Relaxed structures: Immm V3B4(001) on Pnma GdScO3(001)

10 cells of V3B4(001) on 2 of GdScO3(001), with [100] along [100]; the film is strained by +4.7% and −3.3% in the plane and −0.3% along its normal. The learned potential PET-MAD placed the film on the substrate, for up to three pairs of terminations. DFT then relaxed up to 6 Å on each side of the interface, with the rest of the substrate held and the rest of the film rigid, and the same atoms of each slab alone.

The interface (80 B, 28 Gd, 84 O, 28 Sc and 60 V atoms), relaxed in r2SCAN+rVV10:
280
Lattice="5.7402 0 0 0 15.8193 0 0 0 44.8" pbc="T T F"
O 2.095 0.186 6.924
O 2.091 3.765 6.918
O 2.095 8.096 6.924
O 2.091 11.675 6.918
O 0.332 5.931 7.179
O 0.332 13.841 7.179
Gd 3.09 1.98 7.65
Gd 3.09 9.889 7.65
Sc 0.225 3.996 7.694
Gd 2.606 5.934 7.698
Sc 0.225 7.867 7.7
Sc 0.225 11.906 7.694
Gd 2.606 13.844 7.698
Sc 0.225 15.776 7.7
O 5.368 1.976 7.97
O 5.368 9.886 7.97
O 4.079 4.5 8.763
O 4.083 7.359 8.765
O 4.079 12.41 8.763
O 4.083 15.268 8.765
O 1.095 7.461 9.45
O 1.095 15.37 9.45
O 1.089 4.39 9.452
O 1.089 12.3 9.452
O 2.531 1.977 9.72
O 2.531 9.886 9.72
Gd 5.375 5.927 10.231
Gd 5.375 13.837 10.231
Sc 2.909 3.97 10.393
Sc 2.911 7.892 10.393
Sc 2.909 11.88 10.393
Sc 2.911 15.802 10.393
Gd 0.374 1.979 10.506
Gd 0.374 9.888 10.506
O 3.208 5.932 11.098
O 3.208 13.842 11.098
O 4.622 0.579 11.436
O 4.623 3.38 11.435
O 4.622 8.488 11.436
O 4.623 11.29 11.435
O 1.757 0.512 12.051
O 1.757 3.443 12.051
O 1.757 8.422 12.051
O 1.757 11.352 12.051
O 0.299 5.932 12.411
O 0.299 13.842 12.411
Gd 3.228 1.977 12.992
Gd 3.228 9.887 12.992
Sc 0 0 13.091
Sc 0 3.955 13.091
Sc 0 7.91 13.091
Sc 0 11.864 13.091
Gd 2.512 5.932 13.191
Gd 2.512 13.842 13.191
O 5.441 1.977 13.772
O 5.441 9.887 13.772
O 3.983 4.467 14.132
O 3.983 7.398 14.132
O 3.983 12.376 14.132
O 3.983 15.307 14.132
O 1.113 4.467 14.776
O 1.113 7.398 14.776
O 1.113 12.376 14.776
O 1.113 15.307 14.776
O 2.571 1.977 15.137
O 2.571 9.887 15.137
Gd 5.382 5.932 15.718
Gd 5.382 13.842 15.718
Sc 2.87 0 15.817
Sc 2.87 3.955 15.817
Sc 2.87 7.91 15.817
Sc 2.87 11.864 15.817
Gd 0.358 1.977 15.917
Gd 0.358 9.887 15.917
O 3.169 5.932 16.497
O 3.169 13.842 16.497
O 4.627 0.512 16.858
O 4.627 3.443 16.858
O 4.627 8.422 16.858
O 4.627 11.352 16.858
O 1.757 0.512 17.502
O 1.757 3.443 17.502
O 1.757 8.422 17.502
O 1.757 11.352 17.502
O 0.299 5.932 17.863
O 0.299 13.842 17.863
Gd 3.228 1.977 18.443
Gd 3.228 9.887 18.443
Sc 0 0 18.543
Sc 0 3.955 18.543
Sc 0 7.91 18.543
Sc 0 11.864 18.543
Gd 2.512 5.932 18.642
Gd 2.512 13.842 18.642
O 5.441 1.977 19.223
O 5.441 9.887 19.223
O 3.983 4.467 19.584
O 3.983 7.398 19.584
O 3.983 12.376 19.584
O 3.983 15.307 19.584
O 1.149 4.46 20.185
O 1.104 7.381 20.23
O 1.105 12.393 20.229
O 1.149 15.313 20.185
O 2.591 1.976 20.582
O 2.567 9.886 20.625
Sc 2.906 0.036 21.248
Sc 2.906 3.916 21.247
Gd 5.395 5.87 21.181
Gd 5.395 13.902 21.18
Gd 0.382 1.976 21.323
Sc 2.834 7.881 21.273
Sc 2.834 11.891 21.272
Gd 0.309 9.885 21.402
O 3.165 5.915 21.91
O 3.165 13.856 21.91
O 4.747 0.406 22.185
O 4.749 3.55 22.183
O 4.538 8.459 22.417
O 4.538 11.311 22.416
O 1.701 0.437 22.89
O 1.703 3.511 22.89
O 1.596 8.446 22.927
O 1.596 11.328 22.926
O 0.291 5.894 23.394
O 0.287 13.875 23.391
Gd 3.116 9.888 23.756
Sc 5.653 0.025 23.96
Sc 5.654 3.924 23.961
Gd 2.511 5.612 24.039
Gd 2.508 14.15 24.039
Sc 5.664 7.867 24.08
Sc 5.664 11.903 24.079
Gd 2.634 1.971 24.298
O 3.811 0.079 24.782
O 3.812 3.862 24.782
O 3.877 7.159 24.829
O 3.871 12.598 24.827
O 0.521 1.974 24.927
O 5.173 9.881 24.954
V 3.896 6.814 26.618
V 0.896 9.878 26.611
V 3.896 12.941 26.618
V 3.866 0.342 26.659
V 0.929 0.481 26.716
V 0.929 3.456 26.715
V 3.866 3.595 26.66
V 3.974 9.878 26.704
V 0.997 6.711 26.781
V 0.997 13.043 26.782
B 2.449 1.968 27.223
B 2.428 5.137 27.253
B 5.3 5.147 27.293
B 2.431 8.343 27.275
B 2.431 11.411 27.275
B 2.428 14.618 27.252
B 5.3 14.608 27.293
B 5.233 1.968 27.375
B 5.313 8.273 27.359
B 5.312 11.482 27.359
B 0.993 1.968 28.235
B 3.818 1.968 28.238
B 0.998 5.11 28.221
B 3.858 5.145 28.2
B 1.015 8.32 28.231
B 3.856 8.321 28.233
B 1.015 11.434 28.231
B 3.856 11.434 28.233
B 0.998 14.645 28.221
B 3.858 14.61 28.199
V 2.422 0.384 29.102
V 5.287 0.369 29.114
V 2.422 3.552 29.103
V 5.287 3.567 29.114
V 2.436 6.722 29.096
V 5.299 6.711 29.119
V 2.432 9.877 29.118
V 5.296 9.877 29.111
V 2.436 13.032 29.096
V 5.299 13.044 29.119
B 3.859 5.133 29.948
B 3.859 14.621 29.948
B 0.991 1.968 29.956
B 3.848 1.968 29.963
B 0.992 5.136 29.954
B 0.996 8.3 29.961
B 3.862 8.3 29.963
B 0.996 11.455 29.961
B 3.862 11.454 29.963
B 0.992 14.619 29.954
B 2.42 1.968 30.913
B 5.293 1.968 30.904
B 2.427 5.132 30.904
B 5.294 5.132 30.905
B 2.428 8.296 30.913
B 5.297 8.296 30.91
B 2.428 11.458 30.913
B 5.297 11.458 30.911
B 2.427 14.622 30.904
B 5.294 14.622 30.905
V 0.99 0.386 31.535
V 3.86 0.386 31.535
V 0.99 3.55 31.535
V 3.86 3.55 31.535
V 0.99 6.713 31.535
V 3.86 6.713 31.535
V 0.99 9.877 31.535
V 3.86 9.877 31.535
V 0.99 13.041 31.535
V 3.86 13.041 31.535
V 2.425 1.968 33.202
V 5.295 1.968 33.202
V 2.425 5.131 33.202
V 5.295 5.131 33.202
V 2.425 8.295 33.202
V 5.295 8.295 33.202
V 2.425 11.459 33.202
V 5.295 11.459 33.202
V 2.425 14.623 33.202
V 5.295 14.623 33.202
B 0.99 0.386 33.835
B 3.86 0.386 33.835
B 0.99 3.549 33.835
B 3.86 3.549 33.835
B 0.99 6.713 33.835
B 3.86 6.713 33.835
B 0.99 9.877 33.835
B 3.86 9.877 33.835
B 0.99 13.041 33.835
B 3.86 13.041 33.835
B 2.425 0.384 34.78
B 5.295 0.384 34.78
B 2.425 3.548 34.78
B 5.295 3.548 34.78
B 2.425 6.712 34.78
B 5.295 6.712 34.78
B 2.425 9.876 34.78
B 5.295 9.876 34.78
B 2.425 13.04 34.78
B 5.295 13.04 34.78
V 0.99 1.967 35.605
V 3.86 1.967 35.605
V 0.99 5.131 35.605
V 3.86 5.131 35.605
V 0.99 8.294 35.605
V 3.86 8.294 35.605
V 0.99 11.458 35.605
V 3.86 11.458 35.605
V 0.99 14.622 35.605
V 3.86 14.622 35.605
B 2.426 0.385 36.498
B 5.296 0.385 36.498
B 2.426 3.549 36.498
B 5.296 3.549 36.498
B 2.426 6.713 36.498
B 5.296 6.713 36.498
B 2.426 9.877 36.498
B 5.296 9.877 36.498
B 2.426 13.04 36.498
B 5.296 13.04 36.498
B 0.992 0.381 37.491
B 3.862 0.381 37.491
B 0.992 3.545 37.491
B 3.862 3.545 37.491
B 0.992 6.709 37.491
B 3.862 6.709 37.491
B 0.992 9.873 37.491
B 3.862 9.873 37.491
B 0.992 13.037 37.491
B 3.862 13.037 37.491
V 2.426 1.967 37.959
V 5.297 1.967 37.959
V 2.426 5.131 37.959
V 5.297 5.131 37.959
V 2.426 8.295 37.959
V 5.297 8.295 37.959
V 2.426 11.458 37.959
V 5.297 11.458 37.959
V 2.426 14.622 37.959
V 5.297 14.622 37.959

The strained slab of Immm V3B4(001) alone (80 B and 60 V atoms), relaxed in r2SCAN+rVV10:
140
Lattice="5.7402 0 0 0 15.8193 0 0 0 25.6" pbc="T T F"
V 1.006 0.38 7.184
V 3.876 0.38 7.184
V 1.006 3.544 7.184
V 3.876 3.544 7.184
V 1.006 6.708 7.184
V 3.876 6.708 7.184
V 1.006 9.872 7.184
V 3.876 9.872 7.184
V 1.006 13.036 7.184
V 3.875 13.036 7.184
B 2.441 1.962 7.691
B 5.311 1.962 7.691
B 2.441 5.126 7.691
B 5.311 5.126 7.691
B 2.441 8.29 7.691
B 5.311 8.29 7.691
B 2.441 11.454 7.691
B 5.311 11.454 7.691
B 2.441 14.618 7.691
B 5.311 14.618 7.691
B 1.006 1.962 8.648
B 3.876 1.962 8.648
B 1.006 5.126 8.648
B 3.876 5.126 8.648
B 1.006 8.29 8.648
B 3.876 8.29 8.648
B 1.006 11.454 8.648
B 3.876 11.454 8.648
B 1.006 14.618 8.648
B 3.876 14.618 8.648
V 2.441 0.38 9.543
V 5.311 0.38 9.543
V 2.441 3.544 9.543
V 5.311 3.544 9.543
V 2.441 6.708 9.543
V 5.311 6.708 9.543
V 2.441 9.872 9.543
V 5.311 9.872 9.543
V 2.441 13.036 9.543
V 5.311 13.036 9.543
B 1.006 1.962 10.385
B 3.876 1.962 10.385
B 1.006 5.126 10.385
B 3.876 5.126 10.385
B 1.006 8.29 10.385
B 3.876 8.29 10.385
B 1.006 11.454 10.385
B 3.876 11.454 10.385
B 1.006 14.618 10.385
B 3.876 14.618 10.385
B 2.441 1.962 11.337
B 5.311 1.962 11.337
B 2.441 5.126 11.337
B 5.311 5.126 11.337
B 2.441 8.29 11.337
B 5.311 8.29 11.337
B 2.441 11.454 11.337
B 5.311 11.454 11.337
B 2.441 14.618 11.337
B 5.311 14.618 11.337
V 1.006 0.38 11.963
V 3.876 0.38 11.963
V 1.006 3.544 11.963
V 3.876 3.544 11.963
V 1.006 6.708 11.963
V 3.876 6.708 11.963
V 1.006 9.872 11.963
V 3.876 9.872 11.963
V 1.006 13.036 11.963
V 3.876 13.036 11.963
V 2.44 1.962 13.63
V 5.311 1.962 13.63
V 2.44 5.126 13.63
V 5.311 5.126 13.63
V 2.44 8.29 13.63
V 5.311 8.29 13.63
V 2.44 11.454 13.63
V 5.311 11.454 13.63
V 2.44 14.618 13.63
V 5.311 14.618 13.63
B 1.005 0.38 14.263
B 3.876 0.38 14.263
B 1.005 3.544 14.263
B 3.876 3.544 14.263
B 1.005 6.708 14.263
B 3.876 6.708 14.263
B 1.005 9.872 14.263
B 3.876 9.872 14.263
B 1.005 13.036 14.263
B 3.876 13.036 14.263
B 2.44 0.379 15.208
B 5.31 0.379 15.208
B 2.44 3.543 15.208
B 5.31 3.543 15.208
B 2.44 6.706 15.208
B 5.31 6.706 15.208
B 2.44 9.87 15.208
B 5.31 9.87 15.208
B 2.44 13.034 15.208
B 5.31 13.034 15.208
V 1.006 1.961 16.033
V 3.876 1.961 16.033
V 1.006 5.125 16.033
V 3.876 5.125 16.033
V 1.006 8.289 16.033
V 3.876 8.289 16.033
V 1.006 11.453 16.033
V 3.876 11.453 16.033
V 1.006 14.617 16.033
V 3.876 14.617 16.033
B 2.442 0.38 16.925
B 5.312 0.38 16.925
B 2.442 3.543 16.925
B 5.312 3.543 16.925
B 2.442 6.707 16.925
B 5.312 6.707 16.925
B 2.442 9.871 16.925
B 5.312 9.871 16.925
B 2.442 13.035 16.925
B 5.312 13.035 16.925
B 1.008 0.376 17.919
B 3.878 0.376 17.919
B 1.008 3.54 17.919
B 3.878 3.54 17.919
B 1.008 6.704 17.919
B 3.878 6.704 17.919
B 1.008 9.867 17.919
B 3.878 9.867 17.919
B 1.008 13.031 17.919
B 3.878 13.031 17.919
V 2.442 1.962 18.387
V 5.312 1.962 18.387
V 2.442 5.125 18.387
V 5.312 5.125 18.387
V 2.442 8.289 18.387
V 5.312 8.289 18.387
V 2.442 11.453 18.387
V 5.312 11.453 18.387
V 2.442 14.617 18.387
V 5.312 14.617 18.387
